Relaxed structures: Cmmm Ta5B6(111) on I4/mcm Ta2B(211)

2 cells of Ta5B6(111) on 3 of Ta2B(211), with [10-1] along [1-31]; the film is strained by +4.5% and −1.2% in the plane and −0.2% along its normal. The learned potential PET-MAD placed the film on the substrate, for up to three pairs of terminations. DFT then relaxed up to 6 Å on each side of the interface, with the rest of the substrate held and the rest of the film rigid, and the same atoms of each slab alone.

The interface (108 B and 132 Ta atoms), relaxed in r2SCAN+rVV10:
240
Lattice="-5.7634 7.4747 0 -8.4806 -7.4747 0 0 0 40.32" pbc="T T F"
B -7.62 -4.174 7.042
B -8.636 3.3 7.042
B -3.888 3.3 7.042
Ta -9.951 -0.455 7.136
Ta -5.203 -0.455 7.136
Ta -6.219 7.02 7.136
Ta -10.027 -3.666 7.224
Ta -5.279 -3.666 7.224
Ta -6.295 3.808 7.224
Ta -12.198 1.263 7.387
Ta -7.45 1.263 7.387
Ta -2.702 1.263 7.387
Ta -12.351 -1.814 7.641
Ta -7.603 -1.814 7.641
Ta -2.855 -1.814 7.641
B -8.678 -5.534 7.705
B -9.693 1.941 7.705
B -4.945 1.941 7.705
B -11.276 -0.259 9.149
B -6.528 -0.259 9.149
B -1.78 -0.259 9.149
Ta -7.645 -4.033 9.334
Ta -8.661 3.442 9.334
Ta -3.912 3.442 9.334
Ta -9.953 -2.25 9.586
Ta -5.205 -2.25 9.586
Ta -13.588 0.337 9.552
Ta -8.84 0.337 9.552
Ta -4.091 0.337 9.552
Ta -6.22 5.224 9.586
Ta -10.059 -5.319 9.906
Ta -11.074 2.156 9.906
Ta -6.326 2.156 9.906
B -12.264 -1.641 10.051
B -7.516 -1.641 10.051
B -2.768 -1.641 10.051
B -8.958 -3.681 11.38
B -4.21 -3.681 11.38
B -5.225 3.794 11.38
Ta -11.17 -0.111 11.536
Ta -6.422 -0.111 11.536
Ta -1.674 -0.111 11.536
Ta -7.744 -5.696 11.872
Ta -11.248 -3.206 11.87
Ta -6.5 -3.206 11.87
Ta -8.759 1.778 11.872
Ta -4.011 1.778 11.872
Ta -7.515 4.269 11.87
Ta -8.835 -1.298 12.251
Ta -4.087 -1.298 12.251
Ta -5.102 6.177 12.251
B -10.118 -5.326 12.441
B -11.133 2.149 12.441
B -6.386 2.149 12.441
B -12.378 0.399 13.58
B -7.63 0.399 13.58
B -2.882 0.399 13.58
Ta -8.913 -3.63 13.769
Ta -4.165 -3.63 13.769
Ta -5.181 3.845 13.769
Ta -8.993 -6.711 14.135
Ta -11.24 -1.713 14.11
Ta -9.985 0.799 14.131
Ta -6.453 -1.695 14.156
Ta -5.243 0.789 14.179
Ta -7.508 5.714 14.195
Ta -6.56 -4.778 14.458
B -8.812 -1.253 14.629
Ta -7.58 2.682 14.556
Ta -2.861 2.66 14.563
B -5.093 6.17 14.68
B -4.114 -1.361 14.751
B -10.125 -3.078 15.772
B -5.389 -3.166 15.925
Ta -12.447 0.401 16.025
Ta -2.91 0.293 16.053
Ta -7.636 0.403 16.114
B -6.493 4.218 16.075
Ta -7.74 -2.686 16.318
Ta -9.035 -5.264 16.373
Ta -9.879 2.291 16.423
Ta -4.038 4.707 16.385
Ta -5.276 2.197 16.535
Ta -10.104 -0.806 16.636
Ta -8.763 4.816 16.602
B -6.352 -4.596 16.771
Ta -6.357 6.581 16.751
Ta -5.304 -0.808 16.924
B -2.971 2.364 17.134
B -7.509 2.785 17.055
B -7.936 -6.783 18.145
Ta -10.264 -3.228 18.121
B -3.967 0.914 18.051
B -8.982 0.797 18.198
Ta -5.314 -3.108 18.435
Ta -7.853 -4.344 18.531
Ta -11.293 1.366 18.475
Ta -7.828 -1.244 18.581
Ta -6.38 4.385 18.601
Ta -12.492 -1.349 18.693
B -10.185 -0.774 18.885
Ta -6.545 1.194 19.029
Ta -1.653 1.315 19
B -6.207 6.767 18.982
Ta -4.173 2.956 19.099
Ta -8.754 3.077 19.291
Ta -2.852 -1.167 19.387
B -5.733 -1.132 20.036
B -11.475 -0.579 20.421
Ta -7.154 -6.096 20.532
B -9.04 -4.522 20.484
B -10.852 2.852 20.502
Ta -9.751 -2.22 20.593
Ta -9.55 0.675 20.584
B -7.595 -0.752 20.738
Ta -7.038 -3.069 20.76
B -4.98 4.275 21.011
B -2.231 0.471 21.142
Ta -5.88 6.564 21.243
B -12.034 -2.177 21.257
B -9.298 -6.005 21.382
Ta -2.811 2.919 21.403
Ta -4.404 -2.543 21.696
B -9.26 2.724 21.735
B -6.328 -1.088 21.898
B -5.225 2.7 21.901
Ta -7.243 4.175 21.918
B -2.466 -1.07 21.961
Ta -4.412 0.438 21.967
Ta -7.27 1.317 21.98
B -7.846 -6.428 22.656
Ta -8.672 -4.137 22.731
B -10.686 -2.626 22.658
Ta -11.543 -0.345 22.676
Ta -5.77 -4.94 22.805
Ta -8.609 -1.183 22.847
B -6.576 -2.642 22.944
B -9.51 1.112 22.886
B -3.871 2.295 23.388
B -6.746 5.99 23.38
Ta -1.716 0.889 23.486
Ta -4.553 4.672 23.451
B -10.897 -4.155 23.626
B -13.783 -0.451 23.586
B -5.168 -2.968 24.074
B -8.064 0.797 24.105
Ta -8.952 3.077 24.122
Ta -6.038 -0.671 24.176
Ta -3.167 -1.509 24.29
B -4.071 0.767 24.342
Ta -6.033 2.247 24.317
B -6.933 4.5 24.343
B -9.52 -4.561 24.845
B -12.402 -0.822 24.831
Ta -7.496 -6.011 24.901
Ta -10.377 -2.257 24.911
B -5.44 -4.538 25.121
Ta -7.461 -3.102 25.071
B -8.318 -0.799 25.135
Ta -10.348 0.643 25.054
B -2.666 0.374 25.648
B -5.541 4.126 25.639
Ta -3.381 2.762 25.743
Ta -6.266 6.493 25.734
B -1.218 1.415 25.821
B -4.1 5.153 25.821
Ta -4.872 -2.589 26.424
B -6.895 -1.147 26.354
Ta -7.754 1.148 26.424
B -9.777 2.59 26.354
Ta -4.851 0.33 26.595
Ta -7.732 4.067 26.595
B -2.841 -1.121 26.666
B -5.722 2.616 26.666
B -8.322 -6.457 27.05
B -11.204 -2.719 27.05
Ta -9.193 -4.171 27.121
Ta -12.075 -0.433 27.121
Ta -6.288 -4.989 27.293
Ta -9.17 -1.252 27.293
B -7.149 -2.693 27.363
B -10.03 1.045 27.363
B -4.344 2.219 27.895
B -7.226 5.956 27.895
Ta -2.184 0.858 27.985
Ta -5.066 4.595 27.985
B -2.905 3.235 28.073
B -5.787 6.972 28.073
B -5.71 -3.052 28.585
B -8.591 0.686 28.585
Ta -6.567 -0.757 28.658
Ta -9.449 2.981 28.658
Ta -3.663 -1.584 28.822
Ta -6.544 2.153 28.822
B -4.526 0.702 28.899
B -7.408 4.439 28.899
B -10.008 -4.631 29.313
B -12.89 -0.894 29.313
Ta -7.993 -6.09 29.393
Ta -10.875 -2.353 29.393
B -5.95 -4.634 29.613
Ta -7.962 -3.186 29.552
B -8.831 -0.896 29.613
Ta -10.844 0.551 29.552
B -3.144 0.302 30.132
B -6.025 4.039 30.132
Ta -3.892 2.695 30.218
Ta -6.774 6.433 30.218
B -1.699 1.324 30.317
B -4.581 5.061 30.317
B -7.369 -1.233 30.83
B -10.251 2.505 30.83
Ta -5.342 -2.672 30.867
Ta -8.223 1.065 30.867
Ta -5.358 0.228 31.044
Ta -8.24 3.965 31.044
B -3.35 -1.235 31.126
B -6.232 2.502 31.126
Ta -9.686 -4.272 31.596
Ta -12.568 -0.534 31.596
B -8.782 -6.517 31.739
B -11.664 -2.78 31.739
Ta -6.716 -5.095 31.771
Ta -9.598 -1.358 31.771
B -7.644 -2.873 31.999
B -10.526 0.865 31.999
Ta -2.722 0.741 32.37
Ta -5.604 4.478 32.37
B -3.364 3.105 32.49
B -6.246 6.842 32.49
B -1.885 -1.603 32.658
B -4.766 2.134 32.658
B -6.079 -3.097 33.024
B -8.961 0.64 33.024
Ta -7.017 -0.873 33.075
Ta -9.899 2.864 33.075
Ta -4.141 -1.702 33.242
Ta -7.022 2.036 33.242
B -5.09 0.523 33.339
B -7.971 4.261 33.339

The strained slab of Cmmm Ta5B6(111) alone (72 B and 60 Ta atoms), relaxed in r2SCAN+rVV10:
132
Lattice="-5.7634 7.4747 0 -8.4806 -7.4747 0 0 0 26.88" pbc="T T F"
B -8.919 -4.395 6.927
B -11.801 -0.658 6.927
Ta -7.002 -5.914 7.071
Ta -9.883 -2.177 7.071
Ta -7.019 -3.008 7.217
B -7.969 -0.763 7.249
Ta -9.901 0.729 7.217
B -10.851 2.974 7.249
B -9.268 -6.013 7.595
B -12.15 -2.276 7.594
B -2.186 0.503 7.794
B -5.068 4.24 7.794
Ta -2.833 2.873 7.925
Ta -5.715 6.61 7.925
B -6.392 -0.987 8.269
B -9.274 2.751 8.27
Ta -4.434 -2.51 8.518
B -2.406 -1.085 8.502
Ta -7.316 1.228 8.518
B -5.288 2.653 8.502
Ta -4.34 0.421 8.682
Ta -7.222 4.159 8.682
B -7.798 -6.374 9.178
Ta -8.682 -4.095 9.243
B -10.679 -2.637 9.178
Ta -11.564 -0.358 9.243
Ta -5.799 -4.936 9.42
Ta -8.681 -1.199 9.42
B -6.66 -2.639 9.461
B -9.541 1.098 9.461
B -3.847 2.283 9.972
B -6.729 6.02 9.972
Ta -1.676 0.914 10.092
Ta -4.558 4.651 10.092
B -10.895 -4.158 10.15
B -13.777 -0.421 10.15
B -5.208 -2.964 10.675
Ta -6.061 -0.685 10.726
B -8.09 0.773 10.675
Ta -8.943 3.052 10.726
Ta -3.159 -1.502 10.9
Ta -6.041 2.235 10.9
B -4.044 0.779 10.972
B -6.925 4.516 10.972
B -9.502 -4.553 11.408
B -12.384 -0.816 11.408
Ta -7.497 -6.008 11.477
Ta -10.378 -2.271 11.477
Ta -7.479 -3.105 11.637
Ta -10.361 0.633 11.637
B -5.451 -4.538 11.708
B -8.332 -0.8 11.708
B -2.657 0.381 12.231
B -5.538 4.119 12.231
Ta -3.372 2.759 12.318
Ta -6.254 6.496 12.318
B -1.218 1.414 12.403
B -4.1 5.151 12.403
B -6.895 -1.149 12.936
B -9.777 2.589 12.936
Ta -4.872 -2.59 13.006
Ta -7.754 1.147 13.006
B -2.841 -1.123 13.248
Ta -4.851 0.328 13.177
B -5.722 2.615 13.248
Ta -7.732 4.066 13.177
B -8.322 -6.458 13.632
B -11.204 -2.721 13.632
Ta -9.193 -4.172 13.703
Ta -12.075 -0.435 13.703
Ta -6.288 -4.99 13.875
B -7.149 -2.694 13.945
Ta -9.17 -1.253 13.875
B -10.03 1.044 13.945
B -4.344 2.218 14.477
B -7.226 5.955 14.477
Ta -2.184 0.857 14.567
Ta -5.066 4.594 14.567
B -2.905 3.234 14.655
B -5.787 6.971 14.655
B -5.71 -3.053 15.167
Ta -6.567 -0.758 15.24
B -8.591 0.684 15.167
Ta -9.449 2.979 15.24
Ta -3.663 -1.585 15.404
Ta -6.544 2.152 15.404
B -4.526 0.701 15.481
B -7.408 4.438 15.481
B -10.008 -4.632 15.895
B -12.89 -0.895 15.895
Ta -7.993 -6.092 15.975
Ta -10.875 -2.354 15.975
Ta -7.962 -3.188 16.134
Ta -10.844 0.55 16.134
B -5.95 -4.635 16.195
B -8.831 -0.897 16.195
B -3.144 0.301 16.714
B -6.025 4.038 16.714
Ta -3.892 2.694 16.8
Ta -6.774 6.432 16.8
B -1.699 1.323 16.899
B -4.581 5.06 16.899
Ta -5.342 -2.673 17.449
B -7.369 -1.234 17.412
Ta -8.223 1.064 17.449
B -10.251 2.503 17.412
Ta -5.358 0.227 17.626
Ta -8.24 3.964 17.626
B -3.35 -1.236 17.708
B -6.232 2.501 17.708
Ta -9.686 -4.273 18.178
Ta -12.568 -0.535 18.178
B -8.782 -6.518 18.321
B -11.664 -2.781 18.321
Ta -6.716 -5.097 18.352
Ta -9.598 -1.359 18.352
B -7.644 -2.874 18.581
B -10.526 0.863 18.581
Ta -2.722 0.74 18.952
Ta -5.604 4.477 18.952
B -3.364 3.104 19.072
B -6.246 6.841 19.072
B -1.885 -1.604 19.24
B -4.766 2.133 19.24
B -6.079 -3.098 19.606
B -8.961 0.639 19.606
Ta -7.017 -0.874 19.657
Ta -9.899 2.863 19.657
Ta -4.141 -1.703 19.824
Ta -7.022 2.035 19.824
B -5.09 0.522 19.921
B -7.971 4.26 19.921
